Relaxed structures from a DFT study of CoCp2 adsorbed on Si0.5Ge0.5(100)-(2×1), with one H on each dimer atom

They can include metastable forms and reference structures, such as a clean host or a free molecule. Learned potentials proposed many of the starting structures, and made any amorphous part.

A slab (C10CoGe28H34Si28, net moment 1 μB), relaxed in r2SCAN+rVV10 with the first 32 atoms held:
101
Lattice="11.0667 0 0 0 11.0667 0 0 0 32" pbc="T T F"
H 3.598 0.842 5.015
H 9.121 0.841 5.006
H 4.704 1.916 5.021
H 10.257 1.954 5.036
H 0.807 3.582 5.037
H 6.372 3.599 5.017
H 1.93 4.685 5.029
H 7.483 4.721 5.046
H 9.133 6.326 5.044
H 3.584 6.371 5
H 4.724 7.489 5.036
H 10.237 7.505 5.044
H 0.831 9.102 5.049
H 6.342 9.119 5.042
H 1.928 10.234 5.017
H 7.467 10.225 5.018
Ge 2.767 0 5.959
Ge 8.3 0 5.959
Si 0 2.767 5.959
Ge 5.533 2.767 5.959
Ge 2.767 5.533 5.959
Si 8.3 5.533 5.959
Si 0 8.3 5.959
Si 5.533 8.3 5.959
Si 1.383 1.383 7.343
Ge 6.917 1.383 7.343
Si 4.15 4.15 7.343
Ge 9.683 4.15 7.343
Si 1.383 6.917 7.343
Si 6.917 6.917 7.343
Ge 4.15 9.683 7.343
Ge 9.683 9.683 7.343
Si 2.725 2.806 8.675
Si 0.05 5.513 8.703
Ge 5.533 5.534 8.719
Ge 2.754 8.277 8.741
Si 8.258 8.303 8.689
Si 5.549 11.047 8.715
Ge 11.064 0.046 8.759
Ge 8.333 2.74 8.786
Ge 4.118 1.384 9.986
Ge 9.665 6.899 9.988
Si 1.368 4.128 10.136
Si 6.933 4.163 10.057
Si 1.396 9.702 10.053
Si 9.715 1.398 10.228
Ge 4.163 6.919 10.22
Ge 6.906 9.666 10.17
Ge 5.538 2.776 11.362
Si 8.277 5.543 11.354
Ge 11.053 8.328 11.359
Si 2.768 11.054 11.353
Si 0.036 2.763 11.579
Ge 2.731 5.492 11.614
Si 5.536 8.304 11.639
Ge 8.342 11.06 11.634
Si 1.458 1.284 12.818
Ge 9.628 4.236 12.847
Si 6.987 6.837 12.842
Si 4.08 9.774 12.835
Ge 6.83 1.439 12.93
Ge 4.23 4.077 12.946
Ge 1.288 6.99 12.923
Si 9.784 9.611 12.91
Si 4.996 0.454 14.103
Ge 3.262 2.172 14.131
Si 6.067 5.079 14.116
Si 10.517 6.057 14.114
Ge 8.795 7.787 14.111
Ge 2.267 8.878 14.126
Si 0.51 10.592 14.074
Ge 7.776 3.324 14.162
H 5.344 0.044 15.496
H 5.72 5.496 15.507
H 10.854 5.66 15.51
H 8.377 8.149 15.546
H 0.162 11.008 15.466
H 2.833 2.514 15.564
H 8.186 2.977 15.603
H 2.519 5.305 15.636
H 2.671 8.535 15.57
H 0.116 2.943 15.807
C 2.576 5.346 16.715
C 0.149 2.97 16.887
H 4.129 3.826 17.207
H 1.044 6.909 17.223
H 1.659 1.413 17.395
H 9.727 4.58 17.378
C 3.429 4.578 17.535
C 1.787 6.205 17.563
C 0.949 2.159 17.717
C 10.436 3.846 17.727
Co 1.399 4.208 17.994
C 3.109 4.896 18.891
C 2.155 5.962 18.902
C 0.733 2.59 19.063
C 10.761 3.574 19.071
H 3.557 4.445 19.764
H 1.726 6.424 19.777
H 1.232 2.196 19.936
H 10.371 4.08 19.94

A slab (C10CoGe28H34Si28, net moment 1 μB), relaxed in r2SCAN+rVV10 with the first 32 atoms held:
101
Lattice="11.0667 0 0 0 11.0667 0 0 0 32" pbc="T T F"
H 3.598 0.842 5.015
H 9.121 0.841 5.006
H 4.704 1.916 5.021
H 10.257 1.954 5.036
H 0.807 3.582 5.037
H 6.372 3.599 5.017
H 1.93 4.685 5.029
H 7.483 4.721 5.046
H 9.133 6.326 5.044
H 3.584 6.371 5
H 4.724 7.489 5.036
H 10.237 7.505 5.044
H 0.831 9.102 5.049
H 6.342 9.119 5.042
H 1.928 10.234 5.017
H 7.467 10.225 5.018
Ge 2.767 0 5.959
Ge 8.3 0 5.959
Si 0 2.767 5.959
Ge 5.533 2.767 5.959
Ge 2.767 5.533 5.959
Si 8.3 5.533 5.959
Si 0 8.3 5.959
Si 5.533 8.3 5.959
Si 1.383 1.383 7.343
Ge 6.917 1.383 7.343
Si 4.15 4.15 7.343
Ge 9.683 4.15 7.343
Si 1.383 6.917 7.343
Si 6.917 6.917 7.343
Ge 4.15 9.683 7.343
Ge 9.683 9.683 7.343
Si 2.725 2.807 8.673
Si 0.051 5.512 8.701
Ge 5.533 5.533 8.721
Ge 2.753 8.278 8.742
Si 8.258 8.303 8.687
Si 5.55 11.046 8.713
Ge 11.064 0.045 8.761
Ge 8.332 2.74 8.787
Ge 4.118 1.383 9.982
Ge 9.666 6.9 9.983
Si 1.368 4.128 10.134
Si 6.933 4.164 10.06
Si 1.396 9.701 10.057
Si 9.715 1.398 10.23
Ge 4.163 6.919 10.222
Ge 6.906 9.666 10.168
Ge 5.535 2.772 11.361
Si 8.282 5.544 11.352
Ge 11.051 8.324 11.361
Si 2.769 11.058 11.353
Si 0.038 2.765 11.578
Ge 2.728 5.492 11.614
Si 5.537 8.307 11.64
Ge 8.339 11.057 11.634
Si 1.46 1.289 12.819
Ge 9.634 4.239 12.846
Si 6.994 6.841 12.838
Si 4.082 9.779 12.835
Ge 6.826 1.434 12.931
Ge 4.224 4.072 12.943
Ge 1.283 6.985 12.927
Si 9.78 9.607 12.91
Si 4.992 0.457 14.113
Ge 3.255 2.177 14.147
Ge 7.78 3.32 14.149
Si 6.073 5.072 14.092
Si 10.521 6.048 14.136
Ge 8.799 7.783 14.121
Ge 2.261 8.882 14.112
Si 0.507 10.595 14.064
H 5.347 0.041 15.503
H 5.731 5.485 15.482
H 10.859 5.644 15.532
H 8.37 8.158 15.549
H 0.167 11.004 15.46
H 2.823 2.521 15.581
H 8.181 2.989 15.598
H 3.016 5.784 15.613
H 2.662 8.544 15.555
H 5.399 8.16 15.819
C 2.963 5.722 16.691
C 5.365 8.12 16.899
H 4.517 4.168 17.163
H 1.394 7.213 17.218
H 6.876 6.525 17.372
H 3.831 9.648 17.422
C 3.765 4.856 17.519
C 2.103 6.463 17.529
C 6.155 7.245 17.729
C 4.551 8.91 17.737
Co 4.13 6.851 17.987
C 3.402 5.069 18.864
C 2.433 6.122 18.878
C 5.822 7.494 19.076
C 4.77 8.464 19.078
H 3.84 4.596 19.729
H 1.983 6.551 19.761
H 6.217 6.982 19.939
H 4.262 8.839 19.954

A slab (C10CoGe28H34Si28, net moment 1 μB), relaxed in r2SCAN+rVV10 with the first 32 atoms held:
101
Lattice="11.0667 0 0 0 11.0667 0 0 0 32" pbc="T T F"
H 3.598 0.842 5.015
H 9.121 0.841 5.006
H 4.704 1.916 5.021
H 10.257 1.954 5.036
H 0.807 3.582 5.037
H 6.372 3.599 5.017
H 1.93 4.685 5.029
H 7.483 4.721 5.046
H 9.133 6.326 5.044
H 3.584 6.371 5
H 4.724 7.489 5.036
H 10.237 7.505 5.044
H 0.831 9.102 5.049
H 6.342 9.119 5.042
H 1.928 10.234 5.017
H 7.467 10.225 5.018
Ge 2.767 0 5.959
Ge 8.3 0 5.959
Si 0 2.767 5.959
Ge 5.533 2.767 5.959
Ge 2.767 5.533 5.959
Si 8.3 5.533 5.959
Si 0 8.3 5.959
Si 5.533 8.3 5.959
Si 1.383 1.383 7.343
Ge 6.917 1.383 7.343
Si 4.15 4.15 7.343
Ge 9.683 4.15 7.343
Si 1.383 6.917 7.343
Si 6.917 6.917 7.343
Ge 4.15 9.683 7.343
Ge 9.683 9.683 7.343
Si 2.725 2.807 8.675
Si 0.051 5.513 8.701
Ge 5.533 5.533 8.721
Ge 2.753 8.277 8.74
Si 8.259 8.303 8.689
Si 5.55 11.047 8.713
Ge 11.064 0.045 8.761
Ge 8.332 2.74 8.786
Ge 4.119 1.383 9.985
Ge 9.669 6.902 9.985
Si 1.368 4.13 10.135
Si 6.934 4.163 10.059
Si 1.394 9.698 10.055
Si 9.713 1.399 10.228
Ge 4.161 6.919 10.222
Ge 6.905 9.668 10.169
Si 2.768 11.052 11.348
Ge 5.539 2.773 11.365
Si 8.284 5.544 11.35
Ge 11.057 8.322 11.367
Si 0.035 2.767 11.574
Ge 2.728 5.494 11.62
Si 5.535 8.307 11.638
Ge 8.339 11.059 11.637
Si 1.454 1.284 12.805
Ge 9.635 4.242 12.848
Si 6.993 6.841 12.831
Si 4.078 9.775 12.836
Ge 6.828 1.438 12.939
Ge 4.23 4.075 12.945
Ge 1.288 6.987 12.942
Si 9.781 9.609 12.912
Si 4.988 0.456 14.109
Ge 3.248 2.172 14.129
Si 6.074 5.083 14.101
Si 10.519 6.053 14.139
Ge 8.795 7.784 14.116
Ge 2.263 8.884 14.13
Si 0.508 10.598 14.066
Ge 7.783 3.328 14.157
H 5.329 0.048 15.505
H 3.049 5.241 15.488
H 5.74 5.51 15.491
H 10.838 5.655 15.541
H 8.361 8.152 15.544
H 0.165 11.021 15.458
H 2.803 2.506 15.56
H 8.188 2.996 15.604
H 2.656 8.556 15.579
H 5.431 2.849 16.352
C 2.869 5.446 16.532
H 4.379 7.007 17.022
H 1.3 3.947 17.077
C 3.576 6.36 17.343
C 5.249 3.05 17.396
C 1.958 4.747 17.383
H 3.549 1.682 17.883
H 6.654 4.714 17.852
Co 3.849 4.463 18.13
C 4.239 2.447 18.206
C 5.881 4.036 18.182
C 2.006 5.332 18.689
C 3.036 6.294 18.677
C 4.345 2.967 19.536
C 5.325 3.979 19.511
H 1.425 5.024 19.543
H 3.373 6.88 19.518
H 5.611 4.612 20.337
H 3.725 2.695 20.375

A slab (C10CoGe28H34Si28, net moment 1 μB), relaxed in r2SCAN+rVV10 with the first 32 atoms held:
101
Lattice="11.0667 0 0 0 11.0667 0 0 0 32" pbc="T T F"
H 3.598 0.842 5.015
H 9.121 0.841 5.006
H 4.704 1.916 5.021
H 10.257 1.954 5.036
H 0.807 3.582 5.037
H 6.372 3.599 5.017
H 1.93 4.685 5.029
H 7.483 4.721 5.046
H 9.133 6.326 5.044
H 3.584 6.371 5
H 4.724 7.489 5.036
H 10.237 7.505 5.044
H 0.831 9.102 5.049
H 6.342 9.119 5.042
H 1.928 10.234 5.017
H 7.467 10.225 5.018
Ge 2.767 0 5.959
Ge 8.3 0 5.959
Si 0 2.767 5.959
Ge 5.533 2.767 5.959
Ge 2.767 5.533 5.959
Si 8.3 5.533 5.959
Si 0 8.3 5.959
Si 5.533 8.3 5.959
Si 1.383 1.383 7.343
Ge 6.917 1.383 7.343
Si 4.15 4.15 7.343
Ge 9.683 4.15 7.343
Si 1.383 6.917 7.343
Si 6.917 6.917 7.343
Ge 4.15 9.683 7.343
Ge 9.683 9.683 7.343
Si 2.725 2.808 8.673
Si 0.051 5.513 8.703
Ge 5.532 5.533 8.719
Ge 2.753 8.277 8.742
Si 8.259 8.303 8.687
Si 5.55 11.047 8.715
Ge 11.064 0.045 8.759
Ge 8.332 2.74 8.787
Ge 4.12 1.388 9.984
Ge 9.665 6.9 9.986
Si 1.37 4.128 10.135
Si 6.93 4.162 10.059
Si 1.395 9.703 10.055
Si 9.716 1.397 10.228
Ge 4.162 6.917 10.221
Ge 6.909 9.666 10.168
Si 8.276 5.543 11.35
Si 2.769 11.061 11.348
Ge 5.533 2.779 11.369
Ge 11.051 8.327 11.362
Si 0.04 2.763 11.575
Ge 2.732 5.49 11.62
Si 5.54 8.303 11.636
Ge 8.342 11.058 11.637
Si 1.463 1.289 12.82
Ge 9.63 4.236 12.836
Si 6.989 6.835 12.841
Si 4.085 9.78 12.821
Ge 6.83 1.437 12.932
Ge 1.285 6.989 12.926
Si 9.782 9.609 12.917
Ge 4.226 4.077 12.962
Si 4.996 0.452 14.105
Si 6.073 5.075 14.118
Si 10.517 6.044 14.121
Ge 8.796 7.779 14.117
Ge 2.275 8.885 14.109
Si 0.515 10.595 14.069
Ge 3.261 2.172 14.151
Ge 7.784 3.323 14.154
H 5.345 0.028 15.494
H 5.749 5.484 15.515
H 10.843 5.63 15.515
H 2.475 5.861 15.475
H 0.179 11.001 15.467
H 2.839 2.499 15.591
H 8.201 2.985 15.596
H 8.375 8.14 15.552
H 2.69 8.556 15.55
H 0.089 8.257 16.391
C 2.672 5.654 16.516
H 1.162 4.096 17.027
H 4.237 7.155 17.046
C 1.969 4.742 17.34
C 3.585 6.352 17.354
C 0.289 8.048 17.43
H 9.976 6.36 17.889
H 1.989 9.413 17.905
Co 1.702 6.625 18.133
C 10.749 7.039 18.217
C 1.305 8.643 18.227
C 2.542 4.781 18.661
C 3.546 5.766 18.665
H 2.221 4.188 19.503
H 4.138 6.075 19.512
C 0.234 7.1 19.546
C 1.225 8.097 19.555
H 11.025 6.461 20.371
H 1.859 8.365 20.386

A slab (C10CoGe28H34Si28, net moment 1 μB), relaxed in r2SCAN+rVV10 with the first 32 atoms held:
101
Lattice="11.0667 0 0 0 11.0667 0 0 0 32" pbc="T T F"
H 3.598 0.842 5.015
H 9.121 0.841 5.006
H 4.704 1.916 5.021
H 10.257 1.954 5.036
H 0.807 3.582 5.037
H 6.372 3.599 5.017
H 1.93 4.685 5.029
H 7.483 4.721 5.046
H 9.133 6.326 5.044
H 3.584 6.371 5
H 4.724 7.489 5.036
H 10.237 7.505 5.044
H 0.831 9.102 5.049
H 6.342 9.119 5.042
H 1.928 10.234 5.017
H 7.467 10.225 5.018
Ge 2.767 0 5.959
Ge 8.3 0 5.959
Si 0 2.767 5.959
Ge 5.533 2.767 5.959
Ge 2.767 5.533 5.959
Si 8.3 5.533 5.959
Si 0 8.3 5.959
Si 5.533 8.3 5.959
Si 1.383 1.383 7.343
Ge 6.917 1.383 7.343
Si 4.15 4.15 7.343
Ge 9.683 4.15 7.343
Si 1.383 6.917 7.343
Si 6.917 6.917 7.343
Ge 4.15 9.683 7.343
Ge 9.683 9.683 7.343
Si 2.725 2.808 8.673
Si 0.051 5.513 8.703
Ge 5.532 5.533 8.72
Ge 2.753 8.277 8.742
Si 8.259 8.303 8.687
Si 5.55 11.048 8.715
Ge 11.064 0.045 8.759
Ge 8.332 2.74 8.787
Ge 4.12 1.388 9.984
Ge 9.665 6.9 9.986
Si 1.37 4.128 10.135
Si 6.929 4.162 10.059
Si 1.395 9.703 10.055
Si 9.716 1.397 10.229
Ge 4.162 6.917 10.221
Ge 6.908 9.666 10.168
Si 2.768 11.062 11.348
Ge 5.532 2.779 11.37
Si 8.276 5.544 11.35
Ge 11.05 8.327 11.362
Si 0.039 2.763 11.576
Ge 2.731 5.49 11.62
Si 5.539 8.304 11.636
Ge 8.341 11.058 11.637
Si 1.462 1.289 12.82
Ge 9.629 4.236 12.836
Si 6.988 6.835 12.842
Si 4.085 9.78 12.822
Ge 6.829 1.437 12.932
Ge 1.284 6.989 12.927
Si 9.781 9.609 12.917
Ge 4.226 4.077 12.962
Si 4.995 0.452 14.105
Si 6.072 5.075 14.118
Si 10.515 6.044 14.122
Ge 8.795 7.779 14.118
Ge 2.273 8.885 14.109
Si 0.514 10.595 14.069
Ge 3.26 2.173 14.151
Ge 7.782 3.323 14.154
H 5.344 0.028 15.494
H 5.748 5.484 15.515
H 10.84 5.63 15.517
H 2.457 5.851 15.479
H 0.178 11.001 15.467
H 2.837 2.501 15.591
H 8.2 2.985 15.596
H 8.374 8.141 15.552
H 2.687 8.556 15.55
H 0.08 8.253 16.397
C 2.661 5.651 16.52
H 4.23 7.157 17.029
H 1.158 4.093 17.05
C 3.581 6.355 17.348
C 1.967 4.742 17.353
C 0.285 8.048 17.436
H 9.974 6.364 17.911
H 1.987 9.418 17.896
Co 1.704 6.632 18.137
C 10.749 7.045 18.23
C 1.306 8.648 18.226
C 2.546 4.794 18.671
C 3.555 5.775 18.661
H 2.232 4.207 19.519
H 4.153 6.089 19.502
C 0.246 7.11 19.555
C 1.232 8.112 19.557
H 11.043 6.474 20.384
H 1.87 8.384 20.383
